Relaxed crystal structures

Na2BaO2 (P-3m1), relaxed in r2SCAN:
{"group": "P-3m1", "cell": {"a": 3.91, "c": 6.35}, "sites": [["Ba", "1a", 0, 0, 0], ["Na", "2d", "1/3", "2/3", 0.6214], ["O", "2d", "1/3", "2/3", 0.2478]]}

K2BaO2 (P-3m1), relaxed in r2SCAN:
{"group": "P-3m1", "cell": {"a": 4.117, "c": 7.231}, "sites": [["Ba", "1a", 0, 0, 0], ["K", "2d", "1/3", "2/3", 0.6417], ["O", "2d", "1/3", "2/3", 0.2092]]}

K2Ba3O4 (R-3m), relaxed in r2SCAN:
{"group": "R-3m", "cell": {"a": 3.994, "c": 41.845}, "sites": [["Ba", "3a", 0, 0, 0], ["Ba", "6c", 0, 0, 0.4085], ["K", "6c", 0, 0, 0.1934], ["O", "6c", 0, 0, 0.2957], ["O", "6c", 0, 0, 0.1125]]}

K2Ra2BaO4 (R-3m), relaxed in r2SCAN:
{"group": "R-3m", "cell": {"a": 4.074, "c": 41.889}, "sites": [["Ba", "3a", 0, 0, 0], ["Ra", "6c", 0, 0, 0.4095], ["K", "6c", 0, 0, 0.1917], ["O", "6c", 0, 0, 0.2964], ["O", "6c", 0, 0, 0.1152]]}

K2Ra2BaO4 (R-3m), relaxed in HSEsol:
{"group": "R-3m", "cell": {"a": 4.017, "c": 41.602}, "sites": [["Ba", "3a", 0, 0, 0], ["Ra", "6c", 0, 0, 0.409], ["K", "6c", 0, 0, 0.1924], ["O", "6c", 0, 0, 0.2966], ["O", "6c", 0, 0, 0.1145]]}

Rb2BaO2 (P-3m1), relaxed in r2SCAN:
{"group": "P-3m1", "cell": {"a": 4.038, "c": 9.121}, "sites": [["Ba", "1a", 0, 0, 0], ["Rb", "2d", "1/3", "2/3", 0.6809], ["O", "2d", "1/3", "2/3", 0.1686]]}

K2Ra2BaO4 (Cm), relaxed in r2SCAN:
{"group": "Im", "cell": {"a": 8.742, "b": 5.583, "c": 9.032, "beta": 92.23}, "sites": [["K", "2a", 0.5, 0, 0.5], ["K", "2a", 0.8657, 0, 0.336], ["Ba", "2a", 0.118, 0, 0.6776], ["Ra", "2a", 0.301, 0, 0.1197], ["Ra", "2a", 0.6661, 0, 0.8908], ["O", "2a", 0.202, 0, 0.4153], ["O", "2a", 0.7994, 0, 0.6306], ["O", "2a", 0.3848, 0, 0.8116], ["O", "2a", 0.5776, 0, 0.202]]}

K2Ra2BaO4 (C2/m), relaxed in r2SCAN:
{"group": "C2/m", "cell": {"a": 13.287, "b": 4.019, "c": 10.074, "beta": 126.12}, "sites": [["K", "4i", 0.3681, 0, 0.1279], ["Ra", "4i", 0.1858, 0, 0.2939], ["Ba", "2c", 0, 0, 0.5], ["O", "4i", 0.2277, 0, 0.7958], ["O", "4i", 0.3962, 0, 0.5783]]}

K2Ra2BaO4 (Cm), relaxed in r2SCAN:
{"group": "Cm", "cell": {"a": 13.416, "b": 4.007, "c": 10.044, "beta": 125.26}, "sites": [["K", "2a", 0.368, 0, 0.128], ["K", "2a", 0.6335, 0, 0.8804], ["Ba", "2a", 0.1959, 0, 0.3069], ["Ra", "2a", 0.814, 0, 0.707], ["Ra", "2a", 0.0019, 0, 0.5018], ["O", "2a", 0.2292, 0, 0.8016], ["O", "2a", 0.7693, 0, 0.2067], ["O", "2a", 0.3971, 0, 0.5869], ["O", "2a", 0.6092, 0, 0.4157]]}
